Relaxed structures from a DFT study of an ordered monolayer of the carboxylic acid C13H26O2 (R-COOH → RCOO* + ½ H2, R = dodecyl) on bare Mo(110)

They can include metastable forms, forms that only their symmetry keeps from distorting, and reference structures, such as a clean host or a free molecule. Many lattices were held, and may come from another functional. Learned potentials proposed many of the starting structures, and made any amorphous part.

A slab (13 C, 25 H, 12 Mo and 2 O atoms), relaxed in rev-vdW-DF2 with the first 6 atoms held:
52
Lattice="0.9076 5.1342 0 -3.6304 2.5671 0 0 0 42" pbc="T T F"
Mo -1.815 1.284 1
Mo -2.723 3.851 1
Mo 0 3.851 1
Mo 0 0 3.223
Mo -0.908 2.567 3.223
Mo -1.815 5.134 3.223
Mo -2.737 3.84 5.435
Mo 0.013 3.856 5.436
Mo -1.815 1.283 5.474
Mo -0.918 2.583 7.542
Mo -1.749 5.117 7.588
Mo -3.612 2.6 7.802
O -0.554 1.464 9.333
O -1.965 6.317 9.338
C -0.728 5.782 9.62
H -1.815 3.355 10.793
H 0.362 4.587 10.993
C -0.593 5.135 10.978
H -2.691 4.767 11.39
C -1.725 4.234 11.458
H -0.475 5.981 11.687
H -2.735 2.036 12.938
H -0.506 3.231 12.942
C -1.46 3.793 12.901
H 0.109 0.945 13.498
C -2.567 2.953 13.536
H -1.296 4.693 13.527
H -1.3 2.025 15.029
C -2.264 2.57 14.985
H -2.592 5.926 15.058
H -2.109 3.492 15.579
H 0.217 4.829 15.588
C -2.446 6.857 15.641
C -2.143 6.505 17.098
H 0.266 2.151 17.19
H -1.174 5.972 17.153
H -2.909 2.305 17.677
H -0.568 3.62 17.701
C 0.403 3.09 17.762
C -2.922 5.324 19.223
H -0.511 0.969 19.336
H -1.952 4.792 19.283
H -1.346 2.442 19.833
H -2.782 6.264 19.79
C -0.374 1.914 19.899
C -0.07 1.591 21.363
H -2.731 3.629 21.423
H -0.403 4.934 21.492
H 0.068 2.535 21.923
C -0.251 5.886 22.029
H -1.218 6.416 22.029
H 0.001 5.646 23.074

A slab (13 C, 25 H, 12 Mo and 2 O atoms), relaxed in rev-vdW-DF2 with the first 6 atoms held:
52
Lattice="0.9076 5.1342 0 -3.6304 2.5671 0 0 0 42" pbc="T T F"
Mo -1.815 1.284 1
Mo -2.723 3.851 1
Mo 0 3.851 1
Mo 0 0 3.223
Mo -0.908 2.567 3.223
Mo -1.815 5.134 3.223
Mo -2.729 3.833 5.436
Mo 0.001 3.864 5.437
Mo -1.813 1.286 5.476
Mo -0.897 2.554 7.555
Mo -1.85 5.183 7.57
Mo -3.603 2.595 7.803
O -0.672 5.355 9.345
O -2.081 2.494 9.378
C -1.592 6.336 9.613
H 0.131 3.404 10.542
C -2.457 6.145 10.853
H -1.925 4.08 11.22
H -2.464 7.114 11.387
C -2.036 5.015 11.795
H -1.048 5.233 12.244
H -0.428 2.026 12.406
C -3.088 4.828 12.889
H -2.597 2.776 13.387
H 0.383 3.22 13.42
C -2.759 3.739 13.909
H -1.798 3.975 14.407
H -0.276 5.915 14.458
C -0.223 1.004 14.963
H -0.379 1.969 15.483
H -2.513 6.646 15.482
C -2.656 7.616 15.997
H -2.601 2.698 16.5
H -1.092 4.702 16.54
C -0.129 4.911 17.046
H 0.277 2.85 17.577
H -0.268 5.882 17.56
C 0.141 3.824 18.087
H -1.926 3.475 18.621
H -2.527 6.599 18.593
C -0.969 3.699 19.131
H -1.119 4.679 19.624
H -0.529 1.656 19.7
C -0.701 2.633 20.194
H -2.773 2.257 20.675
H 0.242 2.87 20.725
C -1.835 2.494 21.211
H -2.008 3.471 21.698
H -0.499 5.574 21.819
C -1.57 1.43 22.276
H -0.67 1.673 22.864
H -1.508 6.476 22.977

A slab (13 C, 25 H, 12 Mo and 2 O atoms), relaxed in rev-vdW-DF2 with the first 6 atoms held:
52
Lattice="0.9076 5.1342 0 -3.6304 2.5671 0 0 0 42" pbc="T T F"
Mo -1.815 1.284 1
Mo -2.723 3.851 1
Mo 0 3.851 1
Mo 0 0 3.223
Mo -0.908 2.567 3.223
Mo -1.815 5.134 3.223
Mo -1.808 1.301 5.435
Mo 0.001 3.838 5.439
Mo -2.725 3.846 5.476
Mo -0.008 0.006 7.564
Mo -1.774 5.081 7.57
Mo -0.941 2.537 7.798
O -2.993 4.901 9.302
O -2.441 2.63 9.382
C -2.038 3.937 9.59
H -0.956 5.25 10.842
C -1.34 4.217 10.899
H -0.47 3.551 11.001
H -3.361 3.995 11.685
C -2.332 4.055 12.081
H -2.048 1.926 12.352
H -2.308 4.967 12.703
C -2.079 2.841 12.974
H -1.081 2.928 13.446
H 0.412 5.052 13.573
C -3.151 2.695 14.057
H -3.279 3.667 14.573
H -1.783 5.778 14.599
C -1.948 6.752 15.1
H -1.901 1.854 15.611
H -0.384 3.814 15.624
C 0.571 4.037 16.14
H 0.415 5.009 16.648
H -2.638 4.549 16.679
C -2.784 5.523 17.186
H -1.224 2.616 17.722
H -1.825 5.74 17.696
C -0.262 2.824 18.23
H -0.401 3.797 18.741
H 0.12 0.761 18.758
C 0.005 1.736 19.271
H -2.065 1.46 19.844
H -2.651 4.497 19.761
C -1.086 1.624 20.336
H 0.16 4.677 20.809
H -1.178 2.589 20.871
C 0.073 5.64 21.348
H -3.484 3.234 21.833
H -2.005 5.358 21.963
C -1.014 5.532 22.417
H -1.082 6.461 23.009
H -0.814 4.704 23.116

A slab (26 C, 50 H, 28 Mo and 4 O atoms), relaxed in rev-vdW-DF2 with the first 14 atoms held:
108
Lattice="-9.076 2.5671 0 -0.9076 -5.1342 0 0 0 42" pbc="T T F"
Mo -2.723 -3.851 1
Mo -9.076 -1.284 1
Mo -6.353 -1.284 1
Mo -3.63 -1.284 1
Mo -0.908 -1.284 1
Mo -7.261 1.283 1
Mo -4.538 1.284 1
Mo -7.261 -2.567 3.223
Mo -4.538 -2.567 3.223
Mo -1.815 -2.567 3.223
Mo -8.168 0 3.223
Mo -5.446 0 3.223
Mo -2.723 0 3.223
Mo 0 0 3.223
Mo -3.602 -1.273 5.432
Mo -0.908 -1.287 5.42
Mo -7.247 1.294 5.443
Mo -5.461 -3.84 5.469
Mo -2.724 -3.838 5.476
Mo -9.075 -1.288 5.476
Mo -6.366 -1.301 5.454
Mo -4.575 -2.523 7.605
Mo -0.033 -0.055 7.559
Mo -8.22 -0.006 7.606
Mo -5.448 -0.009 7.554
Mo -2.76 -0.032 7.625
Mo -1.795 -2.568 7.699
Mo -7.327 -2.614 7.789
O -1.382 -3.965 9.307
O -4.299 -3.869 9.277
O -5.727 1.149 9.341
O -8.118 -1.192 9.37
C -5.49 -3.235 9.569
C -9.352 -0.598 9.571
H -3.913 -1.107 10.374
H -7.99 1.69 10.553
H -1.308 -1.703 10.724
H -6.376 -1.751 10.787
C -5.534 -2.459 10.859
C -0.443 -2.379 10.859
C -4.257 -1.719 11.231
C -8.309 0.981 11.339
H -3.449 -2.445 11.439
H -7.453 0.298 11.493
H -0.744 -3.115 11.634
H -5.798 -3.178 11.659
H -2.793 0.474 12.096
H -5.276 -0.079 12.181
H -7.925 -1.949 12.421
C -4.494 -0.82 12.44
H -0.359 -0.105 12.439
C -8.614 1.745 12.631
C -3.246 -0.096 12.932
C -8.314 -2.64 13.193
H -2.488 -0.841 13.24
H -4.916 -1.418 13.269
H -8.998 1.042 13.398
H -6.591 1.774 13.396
H -5.188 -3.534 13.786
H -2.694 -3.053 13.85
C -3.541 0.84 14.103
H -6.994 -0.433 14.23
H -9.418 -1.115 14.258
C -8.614 -1.846 14.465
C -3.214 -3.597 14.664
H -4.034 0.268 14.911
H -2.498 -4.36 15.024
C -7.393 -1.107 15.013
H -9.014 -2.527 15.243
H -6.587 -1.836 15.226
H -4.226 -1.847 15.43
H -1.73 -1.451 15.618
C -3.536 -2.629 15.801
H -6.065 1.118 16.035
H -8.486 0.439 16.058
C -7.685 -0.294 16.274
C -2.302 -1.97 16.413
H -4.092 -3.168 16.592
H -1.628 -2.754 16.808
C -6.463 0.444 16.819
H -5.657 -0.286 17.03
H -8.09 -0.964 17.058
H -3.292 -0.185 17.122
H -0.805 0.161 17.412
C -2.64 -0.982 17.527
H -6.061 -2.445 17.861
H -7.558 1.985 17.869
C -6.756 1.254 18.082
C -1.416 -0.349 18.184
H -3.24 -1.498 18.301
C -6.442 -3.144 18.631
H -0.771 -1.144 18.603
H -4.72 1.264 18.812
H -3.3 -3.679 18.855
H -7.16 0.58 18.863
H -0.799 -3.386 19.238
C -2.681 -4.486 19.286
H -7.543 -1.652 19.738
H -5.125 -0.902 19.72
C -6.725 -2.372 19.92
C -1.456 -3.883 19.972
H -2.41 0.144 20.038
H -0.86 -4.662 20.474
C -5.5 -1.631 20.458
H -7.102 -3.075 20.687
H -1.739 -3.134 20.73
H -4.678 -2.331 20.682
H -5.733 -1.08 21.383

A slab (26 C, 50 H, 28 Mo and 4 O atoms), relaxed in rev-vdW-DF2 with the first 14 atoms held:
108
Lattice="0 7.7012 0 -6.3532 2.5671 0 0 0 42" pbc="T T F"
Mo -1.815 1.284 1
Mo -5.446 3.851 1
Mo -2.723 3.851 1
Mo 0 3.851 1
Mo -3.63 6.418 1
Mo -0.908 6.418 1
Mo -4.538 8.985 1
Mo 0 0 3.223
Mo -3.63 2.567 3.223
Mo -0.908 2.567 3.223
Mo -4.538 5.134 3.223
Mo -1.815 5.134 3.223
Mo -5.446 7.701 3.223
Mo -2.723 7.701 3.223
Mo -1.848 1.275 5.422
Mo -2.712 3.873 5.441
Mo -4.499 8.984 5.437
Mo -0.007 3.85 5.465
Mo -5.45 3.853 5.47
Mo -3.616 6.39 5.47
Mo -0.922 6.429 5.469
Mo -5.41 7.721 7.499
Mo -0.071 7.711 7.521
Mo -3.671 2.582 7.631
Mo -0.972 2.575 7.62
Mo -4.518 5.117 7.652
Mo -1.795 5.178 7.711
Mo -2.707 7.693 7.742
O -0.269 5.056 9.298
O -5.951 5.374 9.268
C -0.591 3.73 9.559
O -4.06 2.333 9.685
O -3.285 7.929 9.791
C -3.921 8.918 10.302
H -3.119 4.486 10.601
C -1.213 3.506 10.92
H -1.615 2.478 10.957
H -0.115 7.123 11.121
H -1.851 5.55 11.225
C -2.272 4.532 11.313
C -4.584 8.767 11.644
H -0.379 3.537 11.654
H -4.969 7.735 11.705
H -5.276 3.113 11.778
C -5.687 9.796 11.898
H -4.662 5.334 12.445
H -3.801 8.842 12.423
C -2.782 4.314 12.737
H -3.217 3.301 12.831
H -1.802 8.1 12.87
H -3.365 6.364 13.059
C -3.813 5.357 13.158
C -6.301 9.642 13.287
H -1.929 4.339 13.445
H -0.411 6.074 13.385
H -0.525 1.449 13.497
C -0.983 0.447 13.615
H -5.497 9.676 14.049
H -6.192 6.24 14.297
C -4.332 5.172 14.582
H -3.394 1.401 14.712
H -4.796 4.172 14.683
H -4.866 7.245 14.891
C -5.334 6.247 15
C -1.55 8.009 15.028
H -2.035 7.02 15.135
H -2.059 2.395 15.302
H -3.477 5.177 15.288
C -2.54 1.404 15.417
H -0.711 0.307 15.752
H -1.35 4.598 16.147
C -5.849 6.083 16.428
H -6.321 5.088 16.539
H -4.915 2.339 16.566
H -0.014 5.596 16.731
C -3.064 1.253 16.845
C -0.488 4.601 16.844
H -3.542 7.961 16.957
H -3.575 3.335 17.141
H -4.99 6.087 17.129
C -4.051 2.342 17.26
H -2.206 1.251 17.547
H -2.848 5.526 18.016
C -0.994 4.439 18.277
H -1.469 3.445 18.388
H -0.056 0.7 18.461
H -1.506 6.519 18.59
C -4.549 2.186 18.695
C -1.98 5.525 18.705
H -5.028 8.895 18.812
H -5.057 4.269 18.992
H -0.131 4.437 18.971
C -5.526 3.276 19.13
H -3.68 2.181 19.382
H -4.339 6.472 19.893
C -2.478 5.363 20.142
H -2.954 4.371 20.253
H -1.497 1.682 20.361
H -2.988 7.454 20.497
C -5.989 3.13 20.58
C -3.458 6.459 20.557
H -0.109 7.274 20.711
H -1.61 5.358 20.829
C -0.606 1.662 21.012
H -0.134 2.656 20.951
H -5.104 3.134 21.244
H -3.819 6.318 21.588
H -0.953 1.517 22.047

A slab (26 C, 50 H, 28 Mo and 4 O atoms), relaxed in rev-vdW-DF2 with the first 14 atoms held:
108
Lattice="-9.076 2.5671 0 -0.9076 -5.1342 0 0 0 42" pbc="T T F"
Mo -2.723 -3.851 1
Mo -9.076 -1.284 1
Mo -6.353 -1.284 1
Mo -3.63 -1.284 1
Mo -0.908 -1.284 1
Mo -7.261 1.283 1
Mo -4.538 1.284 1
Mo -7.261 -2.567 3.223
Mo -4.538 -2.567 3.223
Mo -1.815 -2.567 3.223
Mo -8.168 0 3.223
Mo -5.446 0 3.223
Mo -2.723 0 3.223
Mo 0 0 3.223
Mo -3.644 -1.304 5.443
Mo -0.902 -1.281 5.426
Mo -7.291 1.275 5.443
Mo -5.441 -3.839 5.453
Mo -2.723 -3.846 5.483
Mo -9.074 -1.296 5.481
Mo -6.342 -1.294 5.472
Mo -7.214 -2.596 7.62
Mo -1.771 -2.534 7.572
Mo -8.131 0.031 7.637
Mo -5.447 0.01 7.556
Mo -2.678 -0.008 7.582
Mo -0.928 -5.12 7.724
Mo -4.498 -2.524 7.808
O -3.766 -3.957 9.337
O -7.45 -1.265 9.3
O -1.425 -3.757 9.369
O -5.119 -1.13 9.376
C -2.535 -4.554 9.569
C -6.25 -1.889 9.598
H -8.864 1.226 10.385
H -5.32 1.334 10.602
H -2.355 -1.089 10.68
C -1.628 -0.269 10.825
C -6.266 -2.73 10.872
C -0.266 -0.816 11.241
H -4.163 -2.487 11.317
H -7.246 -2.563 11.353
H -9.582 -2.538 11.493
H -2.03 0.365 11.64
C -5.125 -2.441 11.855
H -0.886 -2.702 12.093
H -5.212 -1.413 12.254
H -7.431 0.022 12.304
C -0.38 -1.775 12.428
H -4.265 0.656 12.534
C -5.122 -3.468 12.987
C -8.111 0.45 13.068
H -1.038 -1.327 13.2
H -2.974 -3.43 13.278
H -7.631 1.388 13.412
H -6.04 -3.367 13.598
C -3.894 -3.411 13.896
H -8.569 -1.502 13.892
C -8.23 -0.511 14.254
H -3.106 -0.384 14.324
H -3.866 -2.449 14.441
H -6.109 -0.952 14.357
H -9.026 -0.153 14.936
C -2.954 0.558 14.886
H -1.712 -4.809 15.002
C -6.93 -0.67 15.044
H -6.643 0.313 15.467
H -3.817 0.636 15.577
H -7.266 -2.687 15.74
C -1.663 0.443 15.694
H -1.899 -1.659 16.124
H -2.387 -3.749 16.245
C -7.019 -1.697 16.172
H -4.877 -1.984 16.313
C -1.688 -0.724 16.68
H -7.864 -1.442 16.842
H -8.627 1.501 16.783
C -5.734 -1.813 16.993
H -2.537 -0.592 17.38
C -0.396 -0.892 17.478
H -5.531 -0.847 17.495
H -5.084 1.247 17.532
H -1.073 -5.079 18.003
H -0.666 -2.978 17.967
C -5.774 -2.926 18.038
H -3.634 -3.239 18.137
C -0.461 -2.028 18.498
H -6.618 -2.755 18.733
H -7.395 0.259 18.652
C -4.476 -3.063 18.835
H -1.323 -1.867 19.174
H -4.251 -2.105 19.342
C -8.262 0.391 19.328
H -3.836 -0.002 19.365
H -8.493 -1.708 19.765
C -3.608 0.952 19.875
H -8.075 1.331 19.881
H -2.362 -4.516 19.982
C -8.31 -0.77 20.321
H -6.152 -1.046 20.498
H -4.447 1.132 20.572
C -3.211 -4.319 20.658
H -9.179 -0.641 20.993
C -7.032 -0.905 21.147
H -2.983 -3.392 21.211
H -2.349 -0.007 21.39
H -7.081 -1.762 21.837
H -6.854 0.001 21.751

A slab (13 C, 25 H, 16 Mo and 2 O atoms), relaxed in rev-vdW-DF2 with the first 8 atoms held:
56
Lattice="-5.4456 0 0 -0.9076 -5.1342 0 0 0 42" pbc="T T F"
Mo -5.446 -3.851 1
Mo -2.723 -3.851 1
Mo -3.63 -1.284 1
Mo -0.908 -1.284 1
Mo -4.538 -2.567 3.223
Mo -1.815 -2.567 3.223
Mo -2.723 0 3.223
Mo 0 0 3.223
Mo -3.659 -1.292 5.445
Mo -0.909 -1.271 5.432
Mo -5.438 -3.865 5.48
Mo -2.711 -3.858 5.47
Mo -4.513 -2.512 7.62
Mo -1.736 -2.527 7.583
Mo -2.689 -0.02 7.632
Mo -0.908 -5.119 7.7
O -3.735 -3.761 9.251
O -1.39 -3.79 9.34
C -2.576 -4.481 9.549
H -0.447 -1.704 10.298
H -2.699 -0.648 10.871
C -1.752 -0.079 10.867
C -0.582 -1.015 11.155
H -5.091 -0.434 11.242
H -2.739 -4.445 11.664
H -5.178 -3.59 11.794
H -1.81 -2.326 12.349
C -0.818 -1.836 12.422
C -5.207 -2.91 12.667
H -4.203 -2.443 12.721
H -0.877 -1.163 13.299
H -3.587 -0.406 13.368
H -1.048 -4.127 13.906
C -5.472 -3.7 13.949
C -4.473 -4.824 14.211
H -3.445 -4.409 14.23
H -5.476 -3.005 14.811
H -2.893 -2.301 14.949
H -4.864 -0.836 15.506
C -3.831 -0.435 15.519
C -2.85 -1.576 15.783
H -1.816 -1.177 15.781
H -4.706 -4.853 16.361
H -2.177 -4.178 16.553
H -4.138 -2.701 17.108
C -3.105 -2.301 17.104
C -2.122 -3.438 17.375
H -1.087 -3.041 17.353
H -3.061 -1.573 17.937
H -0.489 -0.889 18.171
H -3.393 -4.54 18.728
C -2.362 -4.141 18.711
H -5.782 -4.882 19.026
C -0.459 -0.136 18.976
H -2.31 -3.397 19.527
H -0.669 -0.653 19.926

A slab (13 C, 25 H, 16 Mo and 2 O atoms), relaxed in rev-vdW-DF2 with the first 8 atoms held:
56
Lattice="5.4456 0 0 -1.8152 5.1342 0 0 0 42" pbc="T T F"
Mo 0.908 1.284 1
Mo 3.63 1.284 1
Mo 0 3.851 1
Mo 2.723 3.851 1
Mo 0 0 3.223
Mo 2.723 0 3.223
Mo -0.908 2.567 3.223
Mo 1.815 2.567 3.223
Mo -0.016 3.855 5.415
Mo 0.918 1.298 5.458
Mo 3.644 1.276 5.469
Mo 2.731 3.847 5.488
Mo 1.864 2.513 7.643
Mo -0.833 2.557 7.625
Mo 0.79 5.06 7.565
Mo 5.392 0.034 7.717
O 3.904 0.002 9.314
O 3.324 2.28 9.289
C 4.292 1.312 9.544
H 1.268 0.279 10.288
C -0.401 1.541 10.838
H 0.104 2.521 10.77
C 0.605 0.44 11.166
H 3.702 4.618 11.319
H 4.294 1.625 11.651
H 1.271 4.561 11.893
H 2.03 1.706 12.182
C 1.464 0.775 12.383
C 0.618 4.787 12.76
H 0.045 3.86 12.956
H 0.81 1 13.249
H 3.113 3.78 13.508
H 3.858 0.915 13.797
C 1.476 5.115 13.982
C 2.449 4 14.367
H 1.883 3.067 14.556
H 2.629 0.202 14.843
H -0.503 3.002 15.14
H 0.233 0.135 15.405
C 3.298 4.336 15.593
C 4.27 3.225 15.992
H 3.705 2.292 16.181
H 2.629 4.56 16.448
H 1.316 2.241 16.785
H 0.226 4.505 17.032
C -0.336 3.57 17.223
C 0.639 2.466 17.632
H 0.078 1.531 17.826
H -1.01 3.794 18.073
H 3.131 1.465 18.439
H 2.032 3.753 18.672
C 1.472 2.818 18.866
C 2.443 1.708 19.267
H 1.902 0.783 19.525
H 0.793 3.041 19.71
H 3.055 1.994 20.137

A slab (13 C, 25 H, 16 Mo and 2 O atoms), relaxed in rev-vdW-DF2 with the first 8 atoms held:
56
Lattice="-5.4456 0 0 -0.9076 -5.1342 0 0 0 42" pbc="T T F"
Mo -5.446 -3.851 1
Mo -2.723 -3.851 1
Mo -3.63 -1.284 1
Mo -0.908 -1.284 1
Mo -4.538 -2.567 3.223
Mo -1.815 -2.567 3.223
Mo -2.723 0 3.223
Mo 0 0 3.223
Mo -5.473 -3.86 5.444
Mo -2.725 -3.838 5.433
Mo -3.617 -1.292 5.471
Mo -0.9 -1.298 5.48
Mo -6.329 -5.079 7.618
Mo -3.551 -5.095 7.586
Mo -4.507 -2.586 7.632
Mo -1.812 -2.553 7.697
O -4.649 -1.189 9.25
O -2.305 -1.23 9.342
C -3.494 -1.914 9.549
H -2.291 -4.286 10.302
H -4.534 -3.214 10.864
C -3.584 -2.649 10.865
C -2.419 -3.591 11.154
H -1.479 -3.015 11.234
H -3.664 -1.884 11.665
H -0.674 -1.032 11.803
H -3.648 -4.888 12.363
C -2.653 -4.402 12.427
H -6.04 -5.018 12.716
C -0.693 -0.346 12.672
H -2.703 -3.723 13.3
H -5.435 -2.976 13.377
H -1.976 -1.549 13.929
C -0.951 -1.128 13.96
C -5.403 -2.258 14.217
H -4.372 -1.849 14.226
H -0.942 -0.429 14.819
H -4.735 -4.868 14.962
H -1.251 -3.393 15.526
C -5.662 -2.996 15.53
C -4.683 -4.139 15.793
H -3.648 -3.745 15.781
H -5.621 -2.276 16.37
H -3.106 -1.606 16.575
C -4.932 -4.856 17.119
H -5.059 -0.119 17.132
C -3.044 -0.861 17.391
H -2.008 -0.468 17.359
H -4.881 -4.124 17.947
H -2.326 -3.445 18.203
C -3.278 -1.554 18.733
H -4.311 -1.948 18.761
C -2.286 -2.685 19.001
H -1.253 -2.302 19.038
H -3.217 -0.804 19.543
H -2.49 -3.191 19.958
